Relaxed structures from a DFT study of the intrinsic stacking fault on (111) in a random fcc Au0.917In0.083 alloy

They can include metastable forms and reference structures, such as a clean host or a free molecule. Learned potentials proposed many of the starting structures, and made any amorphous part.

The alloy (Au66In6), relaxed in r2SCAN:
72
Lattice="8.7952 -5.0779 0 0 10.1558 0 -1.4659 0.8463 14.4201" pbc="T T T"
Au 4.402 4.225 1.149
Au 1.455 -0.827 1.224
Au 4.354 -0.818 1.237
Au 7.281 -0.831 1.207
Au -0.072 1.715 1.195
Au 5.84 1.708 1.165
In 2.849 1.751 1.202
Au 7.328 4.24 1.198
Au 1.418 4.267 1.197
Au -0.01 6.781 1.194
Au 2.92 6.765 1.192
Au 5.83 6.779 1.204
Au 7.306 -2.557 3.611
Au 5.848 -0.019 3.618
Au 1.442 2.482 3.605
Au 4.374 2.496 3.576
Au 7.305 2.519 3.58
Au -0.022 5.044 3.591
Au 2.925 5.039 3.579
Au 5.848 5.048 3.583
Au 1.44 7.571 3.595
Au 4.394 7.58 3.597
Au -0.031 10.131 3.613
In 2.908 -0.095 3.732
Au 5.85 -1.721 6.01
Au 1.444 0.833 6.048
Au 4.397 0.826 6.03
Au 7.325 0.822 5.984
Au -0.023 3.361 6
Au 2.935 3.357 5.988
Au 5.874 3.361 5.972
In 1.448 5.883 5.977
Au 4.401 5.889 5.974
Au 7.322 5.909 5.991
Au -0.008 8.45 6.002
Au 2.922 8.42 6.065
Au 7.318 -0.858 8.398
Au 1.469 -0.836 8.439
Au 4.404 -0.843 8.422
Au -0.019 1.682 8.407
Au 2.93 1.683 8.417
Au 5.891 1.686 8.38
Au 1.461 4.198 8.389
In 4.429 4.209 8.379
Au 7.347 4.233 8.397
Au 0.018 6.771 8.389
Au 2.948 6.758 8.402
Au 5.86 6.762 8.398
Au 4.414 -2.504 10.807
Au 7.335 -2.526 10.802
Au 0.013 0.016 10.813
Au 2.944 0.01 10.815
Au 5.879 0.014 10.795
Au 1.465 2.535 10.812
Au 4.441 2.539 10.761
Au 7.363 2.563 10.803
In 0 5.104 10.797
Au 2.947 5.112 10.773
Au 5.889 5.102 10.796
Au 1.484 7.644 10.807
In 3.051 3.443 13.102
Au 7.357 -4.203 13.205
Au 2.944 -1.65 13.222
Au 5.87 -1.659 13.21
Au 1.501 0.895 13.235
Au 4.427 0.864 13.199
Au 7.342 0.868 13.207
Au 0.022 3.407 13.21
Au 5.934 3.419 13.202
Au 1.489 5.96 13.198
Au 4.439 5.989 13.196
Au 0.036 8.503 13.22

The alloy (Au66In6), relaxed in r2SCAN:
72
Lattice="8.7952 -5.0779 0 0 10.1558 0 0 -1.6926 14.4119" pbc="T T T"
Au 7.341 -4.242 1.172
Au 2.9 -1.723 1.177
Au 5.901 -1.717 1.185
Au 1.448 0.818 1.207
Au 7.34 0.836 1.208
Au 0.029 3.38 1.184
Au 2.951 3.357 1.165
Au 5.846 3.364 1.165
Au 8.767 3.375 1.185
Au 1.46 5.913 1.176
Au 4.407 5.93 1.185
In 4.394 0.769 1.295
Au 8.768 -5.107 3.608
In 4.399 -2.56 3.603
Au 7.347 -2.567 3.597
Au 2.891 -0.053 3.632
Au 5.898 -0.038 3.636
Au 1.46 2.505 3.593
Au 4.408 2.52 3.596
Au 7.333 2.513 3.603
Au 0.023 5.049 3.594
Au 2.932 5.057 3.576
Au 5.867 5.062 3.579
Au 1.443 7.591 3.599
Au 7.327 -4.246 6.008
Au 2.928 -1.716 6.025
Au 5.868 -1.726 6.014
Au 8.789 -1.707 6.005
Au 1.453 0.831 6.012
Au 4.403 0.841 5.993
Au 7.349 0.836 6.003
In 2.913 3.375 5.978
Au 5.877 3.379 5.99
Au 1.464 5.921 6.007
Au 4.395 5.913 6.01
Au 0.003 8.458 6.005
Au 5.862 -3.376 8.412
Au 8.783 -3.387 8.403
Au 1.448 -0.853 8.396
Au 4.396 -0.845 8.389
Au 7.338 -0.842 8.394
Au 2.929 1.685 8.392
In 5.88 1.689 8.394
Au 1.473 4.243 8.398
Au 4.408 4.249 8.385
Au 7.323 4.24 8.402
Au 0.01 6.774 8.405
Au 2.934 6.785 8.425
Au 8.794 -5.062 10.803
Au 4.395 -2.521 10.802
Au 7.316 -2.517 10.801
Au 2.915 -0.001 10.787
Au 5.864 0.009 10.783
In 1.449 2.563 10.795
Au 4.399 2.588 10.771
Au 7.34 2.567 10.794
Au 0.002 5.097 10.813
Au 2.933 5.105 10.806
Au 5.871 5.117 10.808
Au 1.467 7.633 10.804
In 4.409 0.933 13.121
Au 7.331 -4.21 13.195
Au 8.773 -1.676 13.201
Au 2.954 -1.644 13.222
Au 5.848 -1.647 13.227
Au 1.459 0.862 13.199
Au 7.335 0.874 13.189
Au 2.915 3.429 13.201
Au 5.879 3.43 13.191
Au 1.46 5.96 13.193
Au 4.399 5.955 13.189
Au 0.015 8.476 13.193

The alloy (Au66In6), relaxed in r2SCAN:
72
Lattice="8.7952 -5.0779 0 0 10.1558 0 1.4659 0.8463 14.4105" pbc="T T T"
Au 5.854 -1.678 1.203
Au 8.797 -1.687 1.186
Au 1.456 0.843 1.197
In 4.393 0.861 1.2
Au 7.333 0.852 1.19
Au 2.928 3.39 1.154
Au 5.85 3.39 1.157
Au 8.788 3.385 1.175
Au 1.456 5.926 1.176
Au 4.399 5.939 1.187
Au 7.332 5.926 1.165
Au 2.941 8.476 1.212
Au 8.816 -3.414 3.569
Au 7.344 -0.89 3.594
Au 5.85 1.649 3.586
Au 2.941 1.656 3.594
Au 8.77 1.664 3.577
Au 1.461 4.2 3.581
Au 4.387 4.204 3.576
Au 7.327 4.201 3.562
Au 2.891 6.725 3.575
Au 5.894 6.72 3.576
Au 1.442 9.27 3.594
In 4.399 -0.951 3.727
Au 5.901 -1.719 6.043
Au 8.817 -1.725 6.002
Au 1.467 0.822 5.998
Au 4.405 0.829 6.022
Au 7.343 0.806 5.995
Au 8.79 3.347 5.991
Au 2.935 3.354 5.999
Au 5.871 3.353 5.972
Au 1.463 5.89 5.994
In 4.392 5.893 5.966
Au 7.352 5.907 5.981
Au 2.901 8.438 6.046
Au 8.794 -3.386 8.411
Au 4.402 -0.837 8.423
Au 7.346 -0.84 8.424
Au 2.919 1.67 8.398
Au 5.87 1.683 8.394
Au 8.808 1.676 8.395
Au 1.462 4.217 8.4
Au 4.399 4.211 8.381
In 7.349 4.215 8.372
Au 2.943 6.765 8.411
Au 5.874 6.785 8.392
Au 1.464 9.306 8.424
Au 5.862 5.138 10.749
Au 7.339 -2.494 10.817
Au 2.928 0.01 10.812
Au 5.858 0.015 10.796
Au 8.794 0.018 10.813
Au 4.375 2.538 10.778
Au 7.336 2.545 10.768
Au 1.461 2.555 10.804
In 2.914 5.102 10.796
Au 8.802 5.107 10.802
Au 1.474 7.638 10.818
Au 4.394 7.653 10.809
In 5.874 3.505 13.083
Au 5.857 -1.654 13.198
Au 8.785 -1.659 13.219
Au 1.479 0.876 13.202
Au 4.412 0.9 13.205
Au 7.316 0.892 13.201
Au 2.914 3.413 13.193
Au 8.804 3.423 13.184
Au 1.448 5.954 13.208
Au 4.38 5.985 13.2
Au 7.34 5.983 13.188
Au 2.936 8.512 13.221

The alloy (Au66In6), relaxed in r2SCAN:
72
Lattice="8.7952 -5.0779 0 0 10.1558 0 -1.4659 0.8463 14.4278" pbc="T T T"
Au 2.936 3.386 1.143
Au 2.937 -1.665 1.182
Au 5.845 -1.679 1.209
Au 1.446 0.859 1.187
In 4.398 0.863 1.196
Au 7.339 0.852 1.194
Au -0.018 3.385 1.165
Au 5.866 3.383 1.158
Au 1.461 5.928 1.152
Au 4.399 5.929 1.165
Au 7.321 5.925 1.182
Au 0.002 8.469 1.183
Au 1.437 4.198 3.523
Au 2.904 6.743 3.524
Au 7.321 -0.873 3.587
Au -0.013 1.672 3.57
Au 2.932 1.652 3.584
Au 5.843 1.663 3.602
Au 4.396 4.2 3.559
Au 7.318 4.206 3.574
Au 5.87 6.72 3.578
Au -0.021 6.758 3.567
Au 1.441 9.295 3.582
In 4.384 -0.943 3.722
In 2.857 5.075 5.863
Au 7.316 -2.575 5.986
Au 2.911 0.005 6.02
Au 5.858 -0.009 6.02
Au 1.429 2.521 5.96
Au 7.323 2.53 5.976
Au 4.372 2.555 6.026
Au 5.839 5.038 6.007
Au -0.042 5.067 5.972
Au 1.445 7.627 5.974
Au 4.397 7.568 6.028
Au -0.018 10.144 5.975
Au 1.507 4.217 8.335
Au 5.886 -3.397 8.429
Au 1.478 -0.853 8.407
Au 4.395 -0.865 8.418
Au 7.34 -0.882 8.4
Au 5.893 1.648 8.406
Au 0.014 1.676 8.387
Au 2.942 1.678 8.405
Au 7.377 4.223 8.408
Au 2.945 6.744 8.359
Au 0.012 6.764 8.389
In 4.484 4.189 8.476
Au 4.407 -2.514 10.813
Au 7.347 -2.532 10.819
Au 0.017 0.013 10.819
Au 2.937 0 10.804
Au 5.866 -0.009 10.822
Au 1.463 2.549 10.775
Au 4.421 2.517 10.81
Au 7.347 2.554 10.816
In -0.014 5.101 10.774
Au 2.934 5.135 10.759
Au 5.901 5.103 10.838
Au 1.469 7.648 10.801
In 2.956 3.506 13.096
Au 7.351 -4.202 13.227
Au 2.934 -1.659 13.206
Au 5.854 -1.674 13.224
Au 1.491 0.906 13.201
Au 4.393 0.882 13.224
Au 7.317 0.871 13.211
Au -0.007 3.419 13.198
Au 5.891 3.416 13.21
Au 1.45 5.983 13.188
Au 4.419 5.978 13.206
Au 0.009 8.512 13.219

The alloy (Au66In6), relaxed in r2SCAN:
72
Lattice="8.7952 -5.0779 0 0 10.1558 0 0 -1.6926 14.4199" pbc="T T T"
Au 5.864 3.376 1.148
Au 7.326 -4.234 1.186
Au 2.935 -1.674 1.205
Au 5.859 -1.675 1.199
Au 1.44 0.843 1.183
Au 7.35 0.843 1.193
In 4.397 0.854 1.181
Au -0.001 3.383 1.181
Au 2.937 3.377 1.151
Au 1.475 5.92 1.178
Au 4.404 5.924 1.183
Au 0.003 8.46 1.185
Au 5.887 -3.423 3.574
Au 1.449 -0.881 3.598
Au 7.339 -0.873 3.591
Au 2.931 1.637 3.568
Au 0.005 1.671 3.576
Au 5.851 1.655 3.58
Au 8.787 1.674 3.567
Au 1.466 4.193 3.565
Au 4.401 4.198 3.572
Au 7.327 4.202 3.564
Au 2.919 6.72 3.567
In 4.399 -0.953 3.713
Au 8.792 -5.086 5.966
Au 4.396 -2.596 6.03
Au 7.333 -2.559 5.98
Au 2.916 -0.006 6.005
Au 5.875 -0.015 6.006
Au 8.787 -0.011 5.966
Au 1.45 2.525 5.971
Au 4.396 2.522 5.987
Au 7.338 2.526 5.965
Au 5.874 5.048 5.967
In 2.912 5.055 5.97
Au 1.458 7.599 5.982
Au 7.325 -4.22 8.381
Au 2.935 -1.691 8.394
Au 5.859 -1.685 8.386
Au 8.772 -1.679 8.385
Au 4.397 0.846 8.386
Au 1.444 0.851 8.381
Au 7.348 0.857 8.384
Au 2.915 3.381 8.373
In 5.899 3.387 8.383
Au 1.471 5.929 8.388
Au 4.41 5.916 8.412
Au 0.025 8.469 8.379
Au 4.401 2.6 10.749
Au 8.791 -5.078 10.811
Au 4.393 -2.523 10.801
Au 7.319 -2.522 10.808
Au 2.912 -0.004 10.772
Au 5.872 0.006 10.772
In 1.44 2.553 10.78
Au 7.343 2.556 10.794
Au 0.001 5.092 10.807
Au 2.927 5.109 10.813
Au 5.874 5.116 10.818
Au 1.461 7.617 10.812
In 4.415 0.952 13.07
Au 7.325 -4.207 13.224
Au 8.789 -1.675 13.211
Au 2.941 -1.649 13.204
Au 5.86 -1.647 13.207
Au 1.455 0.871 13.195
Au 7.352 0.87 13.197
Au 2.921 3.433 13.196
Au 5.885 3.435 13.203
Au 1.471 5.956 13.223
Au 4.398 5.955 13.217
Au 0.006 8.477 13.214

The alloy (Au66In6), relaxed in r2SCAN:
72
Lattice="8.7952 -5.0779 0 0 10.1558 0 1.4659 0.8463 14.4123" pbc="T T T"
Au 5.869 3.375 1.145
Au 5.857 -1.676 1.224
Au 8.788 -1.689 1.186
Au 1.448 0.858 1.181
In 4.4 0.862 1.176
Au 7.349 0.85 1.182
Au 2.947 3.383 1.154
Au 8.807 3.388 1.196
Au 1.475 5.925 1.186
Au 4.399 5.922 1.174
Au 7.332 5.926 1.2
Au 2.94 8.48 1.217
Au 8.803 -3.405 3.586
Au 7.346 -0.868 3.604
Au 2.938 1.631 3.572
Au 5.859 1.648 3.577
Au 8.789 1.667 3.57
Au 1.47 4.189 3.555
Au 4.407 4.192 3.562
Au 7.33 4.199 3.563
Au 2.925 6.719 3.573
Au 5.882 6.727 3.571
Au 1.456 9.28 3.599
In 4.401 -0.948 3.723
Au 7.329 -2.566 5.981
Au 2.921 -0.009 6.023
Au 5.878 -0.024 6.015
Au 8.798 -0.019 5.98
Au 1.455 2.52 5.977
Au 4.4 2.512 5.979
Au 7.339 2.516 5.962
In 2.918 5.037 5.951
Au 5.87 5.036 5.96
Au 8.798 5.065 5.963
Au 1.465 7.596 5.98
Au 4.403 7.559 6.04
Au 5.859 -1.697 8.397
Au 8.774 -1.693 8.382
Au 1.447 0.849 8.381
Au 4.394 0.834 8.397
Au 7.339 0.844 8.383
Au 2.909 3.362 8.372
In 5.881 3.354 8.382
Au 8.812 3.389 8.354
Au 1.469 5.925 8.379
Au 4.399 5.909 8.388
Au 7.318 5.924 8.351
Au 2.935 8.472 8.397
Au 4.363 4.257 10.743
Au 7.363 4.271 10.739
Au 8.789 -3.36 10.777
Au 4.39 -0.844 10.805
Au 7.305 -0.841 10.79
Au 2.917 1.695 10.799
Au 5.854 1.682 10.779
Au 8.797 1.721 10.785
In 1.429 4.255 10.805
Au 2.914 6.804 10.785
Au 5.861 6.792 10.794
Au 1.476 9.34 10.772
In 5.874 3.509 13.053
Au 5.862 -1.655 13.212
Au 8.784 -1.66 13.214
Au 1.474 0.88 13.209
Au 4.414 0.89 13.207
Au 7.327 0.894 13.201
Au 2.925 3.429 13.189
Au 8.825 3.435 13.18
Au 1.463 5.967 13.205
Au 4.38 5.99 13.184
Au 7.353 5.985 13.203
Au 2.934 8.51 13.21

The alloy (Au66In6), relaxed in r2SCAN:
72
Lattice="8.7955 -5.0781 0 0 10.1562 0 -1.4659 0.8463 14.4148" pbc="T T T"
Au 5.877 -3.393 1.2
Au 7.363 -0.88 1.157
Au 1.474 -0.839 1.214
Au 4.391 -0.843 1.179
Au 0.015 1.668 1.21
Au 2.94 1.698 1.205
Au 5.858 1.718 1.178
Au 1.473 4.214 1.212
Au 4.404 4.245 1.211
Au 7.334 4.242 1.21
In 0.004 6.775 1.177
Au 2.935 6.78 1.215
In 5.916 -0.053 3.486
Au 7.349 -2.568 3.603
Au 0.01 -0.002 3.616
Au 2.97 -0.009 3.628
Au 1.48 2.528 3.608
Au 4.415 2.512 3.63
Au 7.335 2.55 3.589
Au 0.02 5.076 3.604
Au 2.939 5.069 3.612
Au 5.856 5.072 3.616
Au 1.462 7.626 3.61
Au 4.393 7.596 3.599
Au 5.836 -1.665 5.971
Au 1.426 0.841 6.001
Au 7.276 0.858 5.965
Au -0.009 3.387 5.999
Au 2.908 3.426 6.006
Au 5.842 3.407 6.017
Au 1.448 5.943 5.989
Au 4.386 5.942 6.004
Au 7.308 5.921 5.994
Au -0.024 8.455 6.002
Au 2.907 8.468 6.022
In 4.31 0.895 6.093
Au 4.38 -0.854 8.426
In 7.324 -0.846 8.397
Au -0.028 1.699 8.39
Au 2.894 1.721 8.44
Au 5.878 1.709 8.413
Au 1.457 4.247 8.392
Au 4.392 4.246 8.411
Au 7.326 4.239 8.394
Au -0.007 6.777 8.391
Au 2.92 6.762 8.387
Au 5.847 6.772 8.391
Au 1.444 9.314 8.407
Au 7.321 -2.544 10.795
Au -0.004 0.006 10.791
In 2.93 0.007 10.83
Au 5.871 0.002 10.809
Au 1.452 2.542 10.816
Au 4.414 2.545 10.796
Au 7.345 2.555 10.805
Au 0.011 5.083 10.793
Au 2.934 5.073 10.792
Au 5.872 5.072 10.784
Au 1.477 7.612 10.785
Au 4.396 7.599 10.807
Au 2.959 -1.702 13.217
Au 5.88 -1.722 13.2
Au 4.411 0.845 13.206
Au 7.352 0.833 13.185
Au 1.465 0.855 13.213
Au -0.007 3.375 13.209
Au 2.944 3.383 13.195
Au 5.887 3.377 13.194
In 1.496 5.913 13.219
Au 4.428 5.899 13.194
Au 7.34 5.911 13.198
Au 0.034 8.468 13.201

The alloy (Au66In6), relaxed in r2SCAN:
72
Lattice="8.7955 -5.0781 0 0 10.1562 0 0 -1.6927 14.419" pbc="T T T"
Au 7.319 -4.248 1.132
Au 2.929 -1.661 1.217
Au 5.836 -1.688 1.181
Au 7.307 0.843 1.192
Au 1.462 0.871 1.181
Au 4.389 0.857 1.191
Au 0.007 3.397 1.158
Au 2.939 3.409 1.161
Au 5.873 3.368 1.178
Au 8.793 3.407 1.187
Au 4.37 5.914 1.156
In 1.422 5.973 1.302
In 7.377 -2.588 3.474
Au 4.426 -2.547 3.624
Au 0.007 -0.025 3.595
Au 2.935 0.009 3.602
Au 5.858 -0.027 3.62
Au 8.784 0 3.622
Au 1.49 2.544 3.587
Au 4.404 2.53 3.593
Au 7.322 2.522 3.611
Au 5.862 5.044 3.57
Au 2.949 5.077 3.609
Au 1.475 7.632 3.65
Au 7.285 -4.199 5.956
Au 2.887 -1.675 6.025
Au 8.738 -1.693 5.974
Au 1.442 0.859 5.993
Au 4.368 0.888 6.011
Au 7.312 0.855 6.024
Au 2.912 3.399 5.989
Au 5.851 3.399 6
Au 8.764 3.384 6.013
Au 1.448 5.917 6.017
Au 4.372 5.933 6.006
In 5.776 -1.64 6.078
Au 5.845 -3.395 8.415
In 8.781 -3.397 8.391
Au 1.436 -0.834 8.402
Au 4.372 -0.82 8.44
Au 7.345 -0.841 8.433
Au 2.917 1.703 8.389
Au 5.872 1.699 8.399
Au 1.458 4.235 8.385
Au 4.384 4.228 8.375
Au 7.312 4.231 8.391
Au 0.002 6.775 8.411
Au 2.913 6.783 8.405
Au 8.793 -5.087 10.805
In 4.409 -2.54 10.824
Au 7.346 -2.539 10.82
Au 2.934 -0.008 10.815
Au 5.891 -0.001 10.817
Au 1.463 2.542 10.778
Au 4.422 2.521 10.752
Au 7.352 2.529 10.789
Au 0.024 5.092 10.821
Au 2.943 5.083 10.772
Au 5.872 5.06 10.798
Au 1.474 7.618 10.812
In 3.016 3.34 13.112
Au 7.35 -4.229 13.194
Au 2.936 -1.708 13.219
Au 5.888 -1.698 13.213
Au 1.479 0.833 13.185
Au 4.43 0.822 13.196
Au 7.361 0.836 13.2
Au 0.056 3.387 13.223
Au 5.913 3.365 13.172
Au 1.504 5.882 13.241
Au 4.423 5.921 13.206
Au 0.027 8.445 13.188

The alloy (Au66In6), relaxed in r2SCAN:
72
Lattice="8.7955 -5.0781 0 0 10.1562 0 1.4659 0.8463 14.425" pbc="T T T"
Au 5.832 -1.729 1.137
Au 4.349 5.897 1.146
Au 8.793 -1.723 1.166
Au 1.464 0.839 1.179
Au 4.382 0.841 1.179
Au 7.302 0.845 1.182
Au 2.911 3.391 1.156
Au 5.856 3.371 1.186
Au 8.773 3.395 1.188
Au 7.31 5.903 1.158
Au 2.923 8.469 1.193
In 1.404 5.951 1.286
In 7.282 -0.939 3.493
Au 8.794 -3.43 3.57
Au 4.371 -0.862 3.582
Au 2.929 1.673 3.579
Au 5.849 1.665 3.605
Au 1.456 4.195 3.602
Au 4.377 4.208 3.575
Au 7.306 4.225 3.581
Au 5.833 6.722 3.559
Au 2.918 6.765 3.601
Au 1.452 9.298 3.589
Au 8.735 1.681 3.655
Au 8.759 -1.66 5.959
Au 5.87 -1.643 5.969
Au 1.46 0.879 5.991
Au 4.384 0.881 6.006
Au 2.923 3.408 5.998
Au 5.84 3.446 5.996
Au 8.816 3.447 6.014
Au 7.321 5.949 5.995
Au 1.479 5.963 6.014
Au 4.401 5.961 5.982
Au 2.934 8.499 6.006
In 7.315 0.952 6.091
Au 8.795 -3.376 8.398
Au 4.398 -0.818 8.398
Au 7.327 -0.848 8.403
Au 2.922 1.714 8.403
Au 5.856 1.732 8.433
Au 8.83 1.729 8.439
In 1.472 4.237 8.389
Au 7.354 4.249 8.4
Au 4.407 4.255 8.397
Au 2.948 6.795 8.395
Au 5.869 6.779 8.378
Au 1.485 9.34 8.419
Au 7.344 -2.555 10.802
Au 2.943 0.005 10.816
In 5.882 0.009 10.818
Au 8.809 0 10.809
Au 1.471 2.529 10.808
Au 4.412 2.531 10.818
Au 7.359 2.541 10.818
Au 2.927 5.074 10.779
Au 5.896 5.053 10.76
Au 8.818 5.076 10.804
Au 1.493 7.634 10.827
Au 4.404 7.623 10.761
In 4.472 5.867 13.101
Au 5.873 -1.712 13.179
Au 8.822 -1.704 13.2
Au 1.484 0.821 13.21
Au 4.397 0.819 13.219
Au 7.355 0.832 13.215
Au 2.943 3.353 13.186
Au 5.894 3.354 13.219
Au 8.811 3.375 13.199
Au 1.514 5.911 13.223
Au 7.367 5.906 13.194
Au 2.953 8.418 13.244

The alloy (Au66In6), relaxed in r2SCAN:
72
Lattice="8.7955 -5.0781 0 0 10.1562 0 -1.4659 0.8463 14.4334" pbc="T T T"
Au 5.856 -1.703 1.147
Au 7.312 0.855 1.144
Au 2.932 -1.677 1.19
Au 1.478 0.842 1.181
Au 4.388 0.854 1.162
Au 0.022 3.354 1.159
Au 2.926 3.409 1.161
Au 5.866 3.391 1.174
Au 4.364 5.926 1.162
Au 7.326 5.919 1.168
Au -0.012 8.482 1.184
In 1.417 5.962 1.279
In 7.376 -0.89 3.49
Au 4.41 -0.844 3.571
Au 0 1.672 3.579
Au 2.925 1.692 3.566
Au 5.861 1.687 3.558
Au 1.482 4.222 3.613
Au 4.393 4.243 3.568
Au 7.303 4.242 3.573
Au -0.034 6.788 3.616
Au 2.931 6.788 3.604
Au 5.856 6.77 3.561
Au 1.449 9.314 3.579
Au 7.275 -2.473 5.99
Au 2.839 -0.002 5.973
In 5.705 0.105 5.986
Au 1.428 2.54 5.993
Au 4.339 2.619 5.96
Au 7.278 2.59 6.003
Au -0.093 5.087 6.002
Au 2.892 5.104 5.992
Au 5.842 5.128 5.975
Au 1.42 7.605 5.988
Au 4.36 7.635 5.994
Au -0.05 10.17 5.978
Au 4.41 -0.856 8.391
Au 0.002 1.668 8.399
Au 2.94 1.702 8.386
Au 5.872 1.683 8.399
Au 1.497 4.239 8.396
Au 4.422 4.237 8.385
Au 7.326 4.228 8.413
Au 0 6.77 8.399
Au 2.932 6.772 8.388
Au 5.87 6.757 8.414
Au 1.455 9.307 8.386
In 7.39 -0.893 8.487
Au 7.348 -2.57 10.847
Au 4.418 -2.548 10.803
In 2.944 0.002 10.793
Au 5.881 -0.003 10.824
Au 1.496 2.521 10.796
Au 4.425 2.537 10.803
Au 7.343 2.533 10.812
Au 0.022 5.076 10.821
Au 2.985 5.059 10.773
Au 5.89 5.064 10.814
Au 1.479 7.621 10.777
Au 0.01 10.139 10.821
In 1.565 5.879 13.118
Au 2.958 -1.699 13.195
Au 5.899 -1.695 13.212
Au 1.477 0.817 13.21
Au 4.42 0.837 13.198
Au 7.387 0.831 13.236
Au 0.041 3.348 13.198
Au 2.971 3.361 13.213
Au 5.887 3.38 13.193
Au 4.453 5.926 13.208
Au 7.36 5.9 13.224
Au 0.028 8.411 13.236

The alloy (Au66In6), relaxed in r2SCAN:
72
Lattice="8.7955 -5.0781 0 0 10.1562 0 0 -1.6927 14.4186" pbc="T T T"
Au 5.852 -1.704 1.146
Au 0.015 3.369 1.146
Au 7.321 -4.237 1.173
Au 2.942 -1.679 1.21
Au 1.478 0.843 1.191
Au 4.4 0.849 1.184
Au 7.31 0.864 1.155
Au 2.926 3.404 1.166
Au 5.861 3.387 1.197
Au 8.791 3.411 1.191
Au 4.358 5.91 1.164
In 1.42 5.963 1.274
Au 5.85 -3.395 3.549
In 7.372 -0.881 3.482
Au 1.471 -0.834 3.591
Au 4.435 -0.842 3.607
Au 0.004 1.678 3.57
Au 2.936 1.691 3.568
Au 5.871 1.67 3.6
Au 8.778 1.724 3.609
Au 1.482 4.218 3.607
Au 4.394 4.223 3.586
Au 7.313 4.242 3.578
Au 2.939 6.785 3.611
Au 8.772 -5.067 5.963
Au 4.38 -2.529 5.994
Au 7.296 -2.498 5.955
Au 2.887 0.005 5.976
Au 8.738 0.015 5.967
Au 1.444 2.54 5.991
Au 4.362 2.578 5.972
Au 7.301 2.575 5.996
Au 2.907 5.098 5.983
Au 5.848 5.108 5.959
Au 1.445 7.624 5.988
In 5.78 0.061 6.078
Au 7.323 -4.233 8.362
Au 2.917 -1.694 8.392
Au 5.865 -1.699 8.412
Au 1.45 0.84 8.382
Au 4.362 0.861 8.404
Au 7.337 0.878 8.419
In 0.008 3.398 8.395
Au 2.928 3.397 8.371
Au 5.854 3.404 8.378
Au 8.787 3.406 8.378
Au 1.453 5.949 8.382
Au 4.392 5.925 8.371
Au 8.794 -5.092 10.804
In 4.393 -2.551 10.801
Au 7.349 -2.561 10.798
Au 2.942 -0.024 10.804
Au 5.894 -0.017 10.81
Au 1.477 2.506 10.776
Au 4.446 2.509 10.777
Au 7.349 2.542 10.809
Au 0.017 5.072 10.81
Au 2.934 5.073 10.767
Au 5.872 5.065 10.787
Au 1.453 7.623 10.815
In 3.009 3.327 13.1
Au 7.353 -4.24 13.192
Au 2.943 -1.722 13.219
Au 5.893 -1.71 13.189
Au 1.491 0.808 13.193
Au 4.437 0.81 13.214
Au 7.351 0.849 13.2
Au 0.055 3.377 13.213
Au 5.906 3.38 13.208
Au 1.492 5.884 13.23
Au 4.414 5.913 13.19
Au 0.02 8.451 13.219

The alloy (Au66In6), relaxed in r2SCAN:
72
Lattice="8.7955 -5.0781 0 0 10.1562 0 1.4659 0.8463 14.4306" pbc="T T T"
Au 5.85 -1.711 1.145
Au 8.816 -1.718 1.144
Au 4.353 5.92 1.147
Au 1.487 0.84 1.184
Au 4.394 0.849 1.185
Au 7.299 0.864 1.153
Au 2.931 3.406 1.161
Au 5.853 3.394 1.186
Au 8.779 3.414 1.203
Au 7.325 5.921 1.173
Au 2.933 8.472 1.196
In 1.422 5.967 1.279
In 7.367 -0.896 3.474
Au 5.846 6.75 3.548
Au 8.804 -3.411 3.564
Au 4.432 -0.846 3.594
Au 2.935 1.686 3.571
Au 5.868 1.675 3.595
Au 8.77 1.725 3.606
Au 1.481 4.216 3.6
Au 4.394 4.227 3.578
Au 7.304 4.238 3.585
Au 2.939 6.79 3.615
Au 1.474 9.319 3.597
Au 7.3 -2.508 5.945
Au 2.891 0.001 5.987
Au 8.735 0.008 5.96
Au 1.446 2.535 5.986
Au 4.363 2.58 5.969
Au 7.3 2.569 6.004
Au 2.912 5.097 5.976
Au 5.846 5.108 5.97
Au 8.771 5.08 5.963
Au 1.441 7.616 5.992
Au 4.384 7.633 6.001
In 5.772 0.059 6.066
Au 5.863 -1.693 8.402
In 8.808 -1.693 8.401
Au 1.446 0.843 8.377
Au 4.368 0.881 8.416
Au 7.342 0.866 8.406
Au 2.922 3.399 8.364
Au 5.863 3.404 8.372
Au 8.79 3.393 8.378
Au 1.456 5.928 8.375
Au 4.383 5.924 8.362
Au 7.332 5.925 8.355
Au 2.912 8.467 8.388
Au 4.41 4.202 10.742
Au 8.816 -3.4 10.797
In 4.397 -0.836 10.8
Au 7.356 -0.841 10.798
Au 2.929 1.686 10.805
Au 5.88 1.691 10.797
Au 8.815 1.703 10.808
Au 1.488 4.236 10.796
Au 7.34 4.222 10.773
Au 2.935 6.774 10.777
Au 5.896 6.751 10.756
Au 1.465 9.301 10.795
In 4.471 5.85 13.096
Au 5.894 -1.712 13.177
Au 8.836 -1.695 13.194
Au 1.494 0.832 13.224
Au 4.422 0.81 13.215
Au 7.362 0.834 13.2
Au 2.97 3.347 13.187
Au 5.902 3.342 13.205
Au 8.803 3.398 13.197
Au 1.511 5.923 13.226
Au 7.376 5.926 13.206
Au 2.941 8.425 13.237
